Relaxed surfaces of Zr4CN3 (R-3m)

Miller indices refer to the conventional cell with roughly a = 3.3 Å, c = 32.0 Å. A slab's termination, or an adsorbate's site, needn't be the most stable one. Unless it was free, the lattice is the bulk crystal's, which may come from another functional.

A (01-18) slab (4 C, 12 N and 16 Zr atoms), relaxed in r2SCAN:
32
Lattice="3.2667 0 0 0 13.0689 0 0 0 21.9894" pbc="T T F"
N 0 3.265 7.544
N 0 6.453 7.514
C 0 9.828 7.491
N 0 0.074 7.554
Zr 1.633 8.177 7.602
Zr 1.633 11.432 7.631
Zr 1.633 1.649 7.682
Zr 1.633 4.893 7.671
N 1.633 11.462 9.739
N 1.633 1.637 9.764
N 1.633 4.885 9.762
C 1.633 8.168 9.77
Zr 0 0.013 9.916
Zr 0 3.253 9.921
Zr 0 6.555 9.889
Zr 0 9.792 9.879
Zr 1.633 1.625 12.073
Zr 1.633 4.914 12.11
Zr 1.633 8.152 12.101
Zr 1.633 11.454 12.069
N 0 0 12.225
C 0 6.538 12.22
N 0 9.822 12.227
N 0 3.244 12.251
Zr 0 9.813 14.319
Zr 0 13.058 14.308
N 1.633 1.564 14.436
Zr 0 3.274 14.358
Zr 0 6.529 14.387
N 1.633 11.441 14.445
C 1.633 4.878 14.499
N 1.633 8.254 14.476

A (01-18) slab with H added as an adsorbate (8 C, 1 H, 24 N and 32 Zr atoms), relaxed in r2SCAN with the first 32 atoms held:
65
Lattice="6.5334 0 0 0 13.0689 0 0 0 21.9894" pbc="T T F"
C 0 9.828 6.241
C 3.267 9.828 6.241
N 0 0.074 6.304
N 3.267 0.074 6.304
N 0 3.265 6.294
N 3.267 3.265 6.294
N 0 6.453 6.264
N 3.267 6.453 6.264
Zr 1.633 1.649 6.432
Zr 4.9 1.649 6.432
Zr 1.633 4.893 6.421
Zr 4.9 4.893 6.421
Zr 1.633 8.177 6.352
Zr 4.9 8.177 6.352
Zr 1.633 11.432 6.381
Zr 4.9 11.432 6.381
N 1.633 1.637 8.514
N 4.9 1.637 8.514
N 1.633 4.885 8.512
N 4.9 4.885 8.512
C 1.633 8.168 8.52
C 4.9 8.168 8.52
N 1.633 11.462 8.489
N 4.9 11.462 8.489
Zr 0 6.555 8.639
Zr 3.267 6.555 8.639
Zr 0 9.792 8.629
Zr 3.267 9.792 8.629
Zr 0 0.013 8.666
Zr 3.267 0.013 8.666
Zr 0 3.253 8.671
Zr 3.267 3.253 8.671
Zr 1.612 1.605 10.845
Zr 4.921 1.605 10.845
Zr 1.614 11.475 10.831
Zr 4.919 11.475 10.831
Zr 1.634 4.904 10.863
Zr 4.899 4.904 10.863
Zr 1.633 8.153 10.852
Zr 4.9 8.153 10.852
N 3.267 0.001 10.992
N 0 3.237 11.012
N 3.267 3.228 11.01
C 0 6.536 10.971
C 3.267 6.536 10.968
N 0 9.825 10.99
N 3.267 9.832 10.987
N 0 13.067 10.983
Zr 0 3.274 13.127
Zr 3.267 3.273 13.114
Zr 0 6.529 13.136
Zr 3.267 6.527 13.135
Zr 0 9.814 13.083
Zr 3.267 9.806 13.07
N 1.643 11.436 13.148
N 4.89 11.436 13.148
Zr 3.267 13.057 13.085
N 1.641 1.568 13.153
N 4.892 1.568 13.153
C 1.633 4.877 13.244
C 4.901 4.877 13.244
N 1.633 8.254 13.219
N 4.901 8.254 13.219
Zr 0 13.063 13.297
H 0 12.99 15.239

A (01-18) slab with Cl added as an adsorbate (8 C, 1 Cl, 24 N and 32 Zr atoms), relaxed in r2SCAN with the first 32 atoms held:
65
Lattice="6.5334 0 0 0 13.0689 0 0 0 21.9894" pbc="T T F"
C 0 9.828 6.241
C 3.267 9.828 6.241
N 0 0.074 6.304
N 3.267 0.074 6.304
N 0 3.265 6.294
N 3.267 3.265 6.294
N 0 6.453 6.264
N 3.267 6.453 6.264
Zr 1.633 1.649 6.432
Zr 4.9 1.649 6.432
Zr 1.633 4.893 6.421
Zr 4.9 4.893 6.421
Zr 1.633 8.177 6.352
Zr 4.9 8.177 6.352
Zr 1.633 11.432 6.381
Zr 4.9 11.432 6.381
N 1.633 1.637 8.514
N 4.9 1.637 8.514
N 1.633 4.885 8.512
N 4.9 4.885 8.512
C 1.633 8.168 8.52
C 4.9 8.168 8.52
N 1.633 11.462 8.489
N 4.9 11.462 8.489
Zr 0 6.555 8.639
Zr 3.267 6.555 8.639
Zr 0 9.792 8.629
Zr 3.267 9.792 8.629
Zr 0 0.013 8.666
Zr 3.267 0.013 8.666
Zr 0 3.253 8.671
Zr 3.267 3.253 8.671
Zr 1.617 1.61 10.843
Zr 4.917 1.61 10.843
Zr 1.619 11.47 10.828
Zr 4.914 11.47 10.828
Zr 1.634 4.905 10.863
Zr 4.9 4.905 10.863
Zr 1.633 8.154 10.853
Zr 4.9 8.154 10.853
N 3.267 0 10.992
N 0 3.238 11.01
N 3.267 3.228 11.009
C 0 6.537 10.971
C 3.267 6.537 10.968
N 0 9.825 10.989
N 3.267 9.832 10.987
N 0 13.067 11.02
N 1.644 1.571 13.136
N 4.89 1.571 13.136
Zr 0 3.274 13.126
Zr 3.267 3.273 13.115
Zr 0 6.529 13.137
Zr 3.267 6.527 13.136
Zr 0 9.815 13.083
Zr 3.267 9.805 13.072
N 1.644 11.433 13.135
N 4.889 11.433 13.135
Zr 3.267 13.056 13.083
C 1.633 4.878 13.243
C 4.9 4.878 13.243
N 1.633 8.254 13.216
N 4.9 8.254 13.216
Zr 0 13.064 13.286
Cl 0 13.015 15.766
